Relaxed structures: amorphous Ga28Te66Se6

A learned potential made each cell by melting and quenching, and DFT then relaxed it at 0 K.

A cell of the glass, with its volume free (28 Ga, 6 Se and 66 Te atoms), relaxed in r2SCAN+rVV10:
100
Lattice="14.9708 0 0 0 14.9708 0 0 0 14.9708" pbc="T T T"
Te 12.467 5.894 0.041
Te 6.127 14.743 0.205
Te 0.146 9.349 0.283
Ga 6.206 2.379 0.417
Te 9.002 8.015 0.546
Te 4.706 9.006 0.464
Te 10.3 1.346 0.763
Se 3.929 2.826 1.108
Te 2.821 12.784 1.053
Te 13.185 13.41 1.315
Te 1.602 5.712 1.489
Ga 6.924 9.168 1.858
Te 11.32 9.703 1.957
Ga 14.605 0.752 2.072
Te 3.183 10.334 2.364
Te 9.436 6.098 2.505
Te 7.643 11.568 2.501
Te 7.456 3.077 2.625
Te 13.498 2.939 2.877
Te 9.98 14.634 2.991
Ga 4.938 3.311 3.3
Te 13.719 10.427 3.559
Ga 11.08 7.741 3.732
Te 0.884 14.248 3.837
Ga 7.787 0.767 3.94
Te 5.56 14.343 3.919
Te 6.969 7.535 4.036
Se 13.062 6.513 4.228
Te 4.499 5.748 4.405
Te 4.129 1.521 4.978
Te 10.184 3.424 4.962
Ga 7.76 10.782 4.952
Ga 14.78 3.088 5.076
Te 12.726 12.575 5.133
Ga 14.189 8.339 5.213
Te 1.86 4.843 5.47
Te 5.517 9.523 5.487
Te 9.792 9.082 5.721
Te 1.759 8.387 5.818
Te 0.356 0.683 6.176
Te 8.176 2.001 6.226
Te 8.645 12.931 6.234
Te 1.19 11.098 6.444
Ga 10.832 11.416 6.508
Te 3.477 12.702 6.491
Ga 11.664 2.778 6.948
Ga 5.533 5.411 6.932
Te 12.619 0.298 6.993
Te 13.704 4.444 7.156
Te 8.017 5.96 7.275
Te 13.03 8.993 7.544
Te 4.723 3.14 8.01
Ga 2.317 4.251 8.068
Te 4.556 7.447 8.359
Ga 7.736 12.468 8.688
Te 0.32 2.699 8.815
Te 5.99 14.465 8.923
Te 7.253 9.966 9.047
Se 11.255 11.317 8.984
Ga 3.518 13.456 9.029
Ga 0.847 11.119 9.148
Se 14.463 13.082 9.063
Te 10.344 2.681 9.242
Te 11.042 7.193 9.178
Ga 8.229 4.498 9.407
Te 2.389 6.416 9.613
Ga 9.74 9.472 9.553
Te 14.665 8.902 9.787
Te 9.861 13.401 10.12
Te 3.31 11.09 10.174
Te 2.332 0.481 10.438
Te 6.006 3.654 10.541
Te 13.663 5.745 10.849
Ga 11.549 4.232 11.051
Ga 0.124 14.118 11.116
Te 9.504 5.93 11.292
Ga 6.274 14.439 11.57
Te 8.535 0.813 11.806
Te 12.618 0.374 12.034
Te 9.514 9.558 12.226
Ga 8.864 12.086 12.22
Te 2.942 4.329 12.327
Se 6.499 12.186 12.356
Te 0.177 3.848 12.581
Te 12.207 9.888 12.738
Te 0.318 12.02 12.747
Te 4.41 0.579 12.966
Te 3.088 11.815 13.002
Te 1.089 7.911 13.1
Te 12.142 3.008 13.319
Te 7.244 3.913 13.538
Ga 8.575 14.894 14.241
Se 9.827 12.8 14.346
Ga 0.036 5.839 14.419
Ga 11.742 14.393 14.37
Te 0.935 1.013 14.785
Te 5.883 6.096 14.75
Ga 3.506 4.987 14.899
Ga 12.659 8.522 14.908
Ga 0.478 13.445 14.963

A cell of the glass, with its volume free (28 Ga, 6 Se and 66 Te atoms), relaxed in r2SCAN+rVV10:
100
Lattice="14.9869 0 0 0 14.9869 0 0 0 14.9869" pbc="T T T"
Ga 8.88 3.264 0.306
Te 11.341 4.27 0.445
Te 10.75 14.608 0.482
Ga 3.331 14.951 0.918
Te 4.473 5.001 1.096
Te 13.03 0.867 1.691
Te 3.01 7.203 1.721
Ga 7.367 8.709 1.867
Te 7.147 13.895 1.891
Te 0.87 14.658 1.87
Se 8.474 6.585 1.97
Te 9.242 10.589 2.124
Te 7.482 2.63 2.376
Ga 6.681 5.093 2.508
Te 13.959 6.35 2.464
Te 13.67 9.244 3.005
Te 4.753 14.626 3.149
Te 1.705 10.39 3.16
Te 4.491 11.413 3.206
Te 1.634 3.299 3.421
Ga 1.444 5.944 3.415
Te 13.16 12.483 3.737
Te 5.526 8.785 3.816
Te 10.696 3.513 3.979
Ga 12.436 5.378 4.512
Ga 0.611 12.253 4.67
Te 9.228 11.319 4.761
Te 1.703 14.645 4.756
Te 6.202 5.74 5.038
Te 11.036 7.429 5.278
Ga 7.098 10.054 5.515
Te 13.508 8.524 5.733
Te 12.539 14.406 5.702
Te 3 2.876 5.795
Te 1.734 6.893 5.824
Ga 3.777 5.34 6.147
Te 5.329 12.012 6.124
Te 6.419 1.5 6.384
Ga 10.352 3.1 6.479
Te 14.168 4.515 6.546
Te 9.063 0.766 6.924
Ga 6.808 3.992 6.964
Se 0.212 11.455 7.022
Te 3.468 10.035 7.185
Te 3.059 14.558 7.432
Te 7.247 8.33 7.484
Te 11.551 10.974 7.586
Te 12.55 2.488 7.709
Ga 13.358 12.92 7.701
Se 8.977 4.648 7.842
Te 13.037 6.611 8.227
Ga 2.172 12.249 8.177
Te 5.02 5.172 8.527
Te 8.919 12.064 8.468
Ga 5.469 9.72 8.933
Te 1.681 2.035 9.021
Te 6.05 12.272 9.091
Ga 8.865 9.538 9.155
Te 2.195 7.821 9.493
Te 9.648 0.946 9.641
Te 11.383 9.015 9.577
Te 13.655 14.304 9.836
Ga 3.966 3.235 9.982
Ga 9.314 3.567 10.098
Ga 14.903 6.556 10.138
Se 5.44 1.338 10.157
Te 14.848 3.9 10.46
Se 14.256 10.241 10.771
Te 2.488 12.194 10.759
Te 11.021 5.342 11.028
Te 5.143 8.342 11.089
Ga 1.672 9.717 11.187
Te 7.951 8.231 11.295
Ga 14.833 12.52 11.306
Te 10.982 12.933 11.504
Te 1.689 0.812 11.779
Te 7.212 3.429 11.848
Ga 4.306 0.653 12.143
Te 3.605 4.665 12.115
Se 12.767 1.589 12.494
Ga 1.419 3.403 12.58
Te 13.85 6.794 12.564
Te 5.513 13.348 12.856
Ga 14.292 9.299 13.069
Te 9.004 12.178 13.348
Ga 12.239 14.395 13.275
Te 8.852 1.242 13.512
Ga 10.347 5.82 13.483
Ga 8.556 9.585 13.515
Te 1.843 9.314 13.727
Te 7.748 5.298 13.932
Te 14.442 12.945 13.919
Te 4.664 1.845 14.544
Te 10.633 8.288 14.539
Te 3.395 12.717 14.514
Ga 6.666 0.087 14.616
Ga 13.247 2.528 14.609
Te 12.718 10.699 14.554
Te 6.217 9.441 14.675
Te 0.522 3.752 14.958

A cell of the glass, with its volume free (28 Ga, 6 Se and 66 Te atoms), relaxed in r2SCAN+rVV10:
100
Lattice="14.9476 0 0 0 14.9476 0 0 0 14.9476" pbc="T T T"
Ga 9.297 12.875 0.32
Te 10.273 0.381 0.393
Ga 2.8 12.025 0.372
Te 10.008 6.907 0.462
Te 8.638 9.404 0.7
Te 4.875 6.629 0.8
Te 11.735 4.298 0.872
Te 10.965 10.999 0.867
Te 1.018 10.112 0.997
Te 0.939 5.612 1.291
Te 14.012 1.385 1.467
Te 7.659 3.339 1.948
Te 13.168 13.696 1.894
Ga 1.544 0.434 2.04
Te 7.387 12.822 2.139
Ga 13.401 5.647 2.332
Te 3.502 9.067 2.47
Te 12.876 8.217 2.653
Te 3.865 12.461 2.768
Ga 10.152 3.704 2.939
Te 2.953 2.407 3.022
Te 6.534 5.875 3.043
Te 1.957 7.016 3.739
Te 1.478 13.367 3.765
Ga 13.29 2.164 3.902
Te 9.384 13.138 4.065
Te 10.856 1.628 4.334
Se 14.038 4.471 4.395
Te 5.545 8.559 4.5
Te 0.094 9.145 4.509
Te 6.38 1.19 4.598
Te 9.875 5.501 4.77
Te 12.825 11.276 4.821
Ga 11.522 8.95 4.87
Te 8.969 8.888 5.043
Se 14.656 0.732 5.187
Ga 1.846 1.811 5.275
Ga 12.169 5.112 5.852
Ga 8.753 11.281 5.916
Ga 7.87 14.476 5.853
Te 5.349 5.072 6.307
Te 2.435 10.787 6.297
Te 6.33 12.33 6.559
Ga 6.301 2.656 6.705
Te 12.877 7.544 6.743
Ga 4.098 8.735 6.733
Te 2.985 14.764 6.679
Te 1.765 3.982 6.87
Ga 12.583 11.922 7.327
Te 13.313 14.477 7.7
Se 12.316 3.583 7.837
Te 9.406 0.075 7.866
Te 8.631 2.94 7.947
Te 7.163 6.19 8.039
Te 2.533 7.178 8.139
Te 10.064 11.979 8.089
Te 10.627 7.372 8.43
Te 6.242 8.811 8.409
Ga 0.923 14.602 8.419
Te 4.804 1.232 8.527
Ga 14.658 3.688 8.547
Ga 1.387 10.736 8.694
Te 13.714 10.278 9.045
Ga 2.875 2.966 9.101
Te 6.516 11.723 9.409
Ga 11.981 5.468 9.509
Te 14.59 5.934 9.957
Se 1.44 12.863 10.017
Te 0.73 1.752 10.107
Te 2.584 9.011 10.184
Te 12.378 14.244 10.404
Te 7.074 2.706 10.467
Te 3.981 4.628 10.735
Ga 14.072 12.285 10.779
Te 4.934 13.418 10.939
Te 8.706 0.67 11.329
Te 7.468 6.463 11.704
Te 10.613 9.247 11.749
Te 11.197 4.664 11.902
Te 6.331 8.971 11.971
Te 4.77 1.972 12.493
Ga 13.722 5.485 12.461
Ga 9.94 6.945 12.707
Ga 2.72 5.041 13.023
Ga 8.535 10.008 13.016
Se 8.514 12.466 12.962
Te 14.09 11.339 13.148
Te 12.226 0.345 13.211
Ga 6.139 12.995 13.225
Se 3.025 7.394 13.424
Te 13.626 7.851 13.415
Te 0.437 3.866 13.69
Ga 8.278 1.308 13.811
Te 8.199 3.869 14.225
Te 4.978 10.946 14.347
Ga 14.029 13.599 14.347
Te 1.769 14.343 14.485
Te 5.924 0.29 14.643
Ga 0.964 7.824 14.569
Te 4.436 3.909 14.682

A cell of the glass, with its volume free (28 Ga, 6 Se and 66 Te atoms), relaxed in r2SCAN+rVV10:
100
Lattice="14.9252 0 0 0 14.9252 0 0 0 14.9252" pbc="T T T"
Ga 4.555 1.658 0.09
Te 8.326 0.071 0.334
Te 6.591 11.745 0.518
Te 7.01 2.675 0.655
Ga 12.657 4.928 1.18
Te 10.043 4.685 1.298
Te 14.169 9.597 1.315
Te 5.979 5.618 1.354
Te 11.469 12.72 1.73
Te 3.536 14.711 1.658
Te 9.777 9.027 1.92
Te 0.737 12.194 2.044
Te 1.931 6.883 2.594
Ga 11.913 10.275 2.772
Te 14.782 1.098 2.886
Ga 13.62 13.651 2.887
Ga 3.974 5.189 2.989
Te 3.612 9.132 3.029
Te 10.972 1.62 3.27
Te 6.559 2.554 3.6
Te 13.581 5.187 3.581
Te 5.997 14.465 3.6
Te 2.674 3.068 3.778
Te 9.486 6.599 3.927
Te 8.768 13.788 3.978
Ga 13.055 2.79 4.344
Te 4.49 11.916 4.411
Ga 1.876 12.451 4.383
Ga 9.047 2.582 4.644
Te 8.265 10.819 4.876
Te 1.229 0.052 5.163
Te 5.083 5.773 5.298
Te 12.504 10.347 5.33
Ga 3.724 8.059 5.406
Te 1.278 6.937 5.501
Te 13.325 13.07 5.512
Ga 2.7 4.632 5.918
Te 7.983 8.169 5.903
Te 9.661 4.639 6.047
Te 10.671 14.161 6.17
Te 4.522 0.047 6.277
Te 1.239 10.79 6.256
Te 5.796 2.446 6.622
Se 12.005 7.629 6.648
Te 13.756 2.176 6.822
Ga 3.749 11.116 6.984
Ga 9.256 12.004 6.967
Te 8.539 1.433 7.105
Se 4.78 9.019 7.275
Ga 9.923 8.261 7.695
Te 7.342 13.736 7.9
Te 2.481 3.654 8.319
Te 12.879 4.306 8.379
Te 1.09 14.02 8.42
Te 0.906 7.571 8.526
Ga 13.324 8.307 8.539
Te 6.622 5.889 8.559
Te 10.029 10.572 8.999
Te 3.628 14.913 9.069
Ga 0.453 5.042 9.163
Te 13.107 11.024 9.197
Te 4.587 12.141 9.343
Te 9.18 6.493 9.558
Te 1.154 11.541 9.847
Te 11.276 14.458 10.079
Ga 8.701 14.116 10.183
Te 3.923 8.973 10.625
Te 14.434 1.388 10.717
Ga 5.71 7.065 10.691
Te 12.208 7.31 10.689
Te 7.953 1.634 11.181
Te 11.375 3.904 11.267
Ga 12.921 9.657 11.546
Te 7.93 8.22 11.696
Ga 10.574 1.429 11.761
Te 0.593 5.29 11.832
Te 7.746 12.409 11.875
Te 1.919 1.071 11.951
Te 5.062 4.697 11.993
Ga 13.748 3.372 12.231
Ga 2.586 3.6 12.315
Se 0.233 9.403 12.313
Ga 0.824 11.722 12.508
Ga 7.272 14.691 12.902
Se 4.844 0.099 13.086
Ga 3.997 9.312 13.194
Te 10.996 10.359 13.22
Te 14.038 13.371 13.443
Te 9.241 6.062 13.888
Se 2.883 11.422 13.889
Te 2.537 7.431 14.309
Te 6.418 9.214 14.269
Te 10.927 1.342 14.412
Ga 4.257 5.503 14.353
Ga 10.795 8.046 14.628
Ga 4.49 13.1 14.647
Te 13.25 7.14 14.729
Ga 12.858 11.476 14.719
Te 13.617 2.771 14.782
Se 2.876 3.449 14.814

A cell of the glass, with its volume free (28 Ga, 6 Se and 66 Te atoms), relaxed in r2SCAN+rVV10:
100
Lattice="14.9968 0 0 0 14.9968 0 0 0 14.9968" pbc="T T T"
Te 12.714 6.273 0.005
Se 10.685 13.015 0.184
Te 3.309 8.08 0.26
Te 2.87 4.195 0.37
Te 8.728 4.846 0.436
Ga 4.848 5.901 0.569
Te 9.69 9.159 0.606
Ga 11.828 10.953 0.748
Te 14.412 8.247 1.081
Ga 10.442 6.734 1.34
Te 5.35 9.642 1.308
Ga 13.018 1.28 1.368
Te 4.39 13.845 1.4
Ga 13.719 4.304 1.5
Te 8.06 0.745 1.603
Se 14.165 14.276 1.864
Ga 9.488 13.592 2.205
Te 1.29 11.046 2.318
Ga 3.84 11.527 2.402
Se 12.233 2.986 2.803
Se 7.927 11.891 2.818
Te 0.597 5.301 2.939
Te 5.989 5.883 2.927
Te 2.284 1.158 3.001
Ga 9.613 10.26 3.037
Ga 6.113 14.906 3.125
Te 4.863 2.271 3.238
Te 12.292 10.751 3.355
Ga 4.982 8.144 3.561
Te 8.424 2.859 3.672
Ga 12.934 13.341 3.664
Te 10.788 6.453 3.92
Ga 1.162 3.131 4.285
Te 10.738 14.494 4.365
Ga 2.035 10.255 4.66
Se 2.755 7.954 4.759
Te 9.055 8.451 4.836
Te 4.272 11.659 5.073
Te 6.192 9.595 5.322
Te 14.865 13.738 5.596
Te 6.778 14.336 5.681
Te 8.308 4.982 5.841
Ga 8.271 1.533 5.933
Ga 4.604 2.483 5.861
Te 14.529 1.805 5.961
Te 2.786 4.333 6.054
Te 0.1 10.756 6.309
Te 9.096 12.617 6.504
Se 3.625 0.657 7.013
Te 12.636 5.015 7.021
Te 12.388 7.781 7.129
Te 10.556 1.746 7.254
Ga 3.182 8.117 7.278
Ga 1.811 2.195 7.403
Te 6.682 3.184 7.354
Te 11.713 11.43 7.48
Ga 10.212 4.316 7.632
Te 5.454 6.941 7.785
Te 0.959 6.738 7.854
Te 13.228 13.825 7.959
Te 9.794 8.862 8.204
Te 7.463 10.905 8.257
Ga 1.245 11.326 8.633
Te 3.546 10.205 8.744
Te 8.957 14.602 9.194
Ga 14.012 7.909 9.25
Te 1.46 13.903 9.254
Te 1.292 2.745 9.873
Te 9.247 5.087 9.949
Ga 1.827 5.293 9.908
Te 4.549 5.504 9.986
Ga 12.096 11.109 10.112
Ga 7.595 12.618 10.209
Te 5.04 13.415 10.295
Te 14.587 10.218 10.426
Te 12.621 2.403 10.612
Te 10.531 9.15 10.884
Te 11.815 13.644 10.886
Te 13.279 6.263 11.121
Ga 10.159 3.026 11.17
Te 8.704 0.848 11.727
Ga 1.375 13.655 11.819
Te 0.859 6.356 12.119
Te 6.349 9.606 12.138
Te 6.207 2.294 12.172
Te 4.17 7.26 12.304
Ga 4.772 11.675 12.35
Te 8.38 11.632 12.481
Ga 5.276 14.905 12.484
Te 3.267 3.155 12.814
Ga 13.173 1.381 12.935
Te 13.888 13.759 12.86
Te 2.325 11.637 13.179
Te 2.788 0.377 13.395
Te 6.51 6.039 13.54
Te 10.728 3.754 13.782
Te 13.736 10.145 14.225
Te 6.363 13.078 14.199
Te 11.007 0.966 14.508
Te 14.788 2.479 14.702

A cell of the glass, with its volume free (28 Ga, 6 Se and 66 Te atoms), relaxed in r2SCAN+rVV10:
100
Lattice="14.9676 0 0 0 14.9676 0 0 0 14.9676" pbc="T T T"
Ga 12.911 4.362 0.159
Te 2.045 5.762 0.25
Te 5.873 7.748 0.151
Te 5.533 3.471 0.565
Te 10.288 13.494 0.58
Te 6.97 11.71 0.756
Te 10.33 4.136 1.102
Ga 4.422 5.756 1.162
Te 10.06 8.175 1.16
Te 8.079 0.456 1.314
Te 3.765 13.695 1.43
Ga 2.158 0.846 1.507
Ga 5.357 9.916 1.597
Te 0.101 12.333 1.698
Te 13.821 7.818 1.994
Te 14.677 0.072 2.081
Se 14.168 3.567 2.086
Ga 7.65 7.726 2.155
Ga 1.616 4.268 2.309
Te 2.936 9.519 2.614
Te 10.547 10.554 2.607
Se 2.936 2.457 3.062
Ga 2.447 12.097 3.118
Se 11.256 1.75 3.245
Te 7.452 5.448 3.387
Ga 14.049 5.661 3.364
Ga 9.068 0.961 3.75
Te 4.725 5.796 3.873
Te 6.809 9.597 3.906
Te 6.07 13.562 4.088
Te 1.423 5.796 4.5
Ga 4.544 8.419 4.524
Ga 11.288 9.307 4.738
Te 12.379 13.32 4.716
Te 8.796 13.519 4.741
Se 10.304 7.106 4.907
Ga 12.287 0.925 5.233
Te 12.243 4.886 5.248
Te 7.882 2.716 5.37
Te 13.857 8.883 5.48
Te 14.26 2.66 5.626
Te 1.994 12.848 5.557
Te 4.584 14.892 6.115
Te 9.951 10.677 6.668
Te 3.353 8.597 6.909
Ga 13.3 6.633 6.952
Ga 9.699 8.059 7.125
Ga 12.093 12.309 7.072
Te 7.017 0.823 7.212
Te 7.212 7.377 7.237
Ga 3.298 11.269 7.223
Te 3.12 3.044 7.254
Te 10.736 1.086 7.434
Te 5.315 4.628 7.642
Te 14.108 10.637 7.675
Te 5.886 11.611 7.721
Te 0.452 5.604 8.047
Ga 14.246 3.164 8.226
Ga 5.617 9.07 8.401
Te 11.552 7.199 8.822
Te 12.11 14.119 8.932
Ga 6.176 2.639 9.109
Te 11.767 3.272 9.076
Te 2.066 11.829 9.537
Te 3.444 14.494 9.538
Te 0.426 1.511 9.811
Ga 2.568 3.005 9.842
Ga 12.952 9.269 9.75
Te 8.781 9.781 9.876
Ga 5.737 13.24 9.89
Te 8.227 13.984 9.921
Te 8.599 2.358 10.393
Te 8.622 5.256 10.357
Ga 0.179 6.087 10.648
Se 4.579 1.797 10.709
Te 4.798 8.659 10.899
Te 11.283 11.042 10.898
Te 14.942 8.61 11.235
Te 2.433 5.052 11.433
Te 6.089 5.345 11.396
Te 12.789 5.019 11.455
Ga 3.539 10.879 11.574
Se 5.118 12.648 12.17
Te 7.537 9.183 12.267
Te 13.61 12.2 12.409
Te 9.03 13.385 12.615
Te 1.368 14.481 12.864
Te 7.719 1.935 12.998
Te 13.542 2.862 13.089
Ga 7.109 11.709 13.16
Te 10.567 9.447 13.304
Ga 7.039 4.442 13.665
Te 2.371 10.258 13.8
Te 9.394 5.681 13.934
Te 11.782 0.538 13.992
Te 2.495 1.745 14.02
Te 13.27 6.812 14.389
Te 12.389 11.281 14.708
Ga 1.972 12.664 14.669
Ga 9.729 1.873 14.789
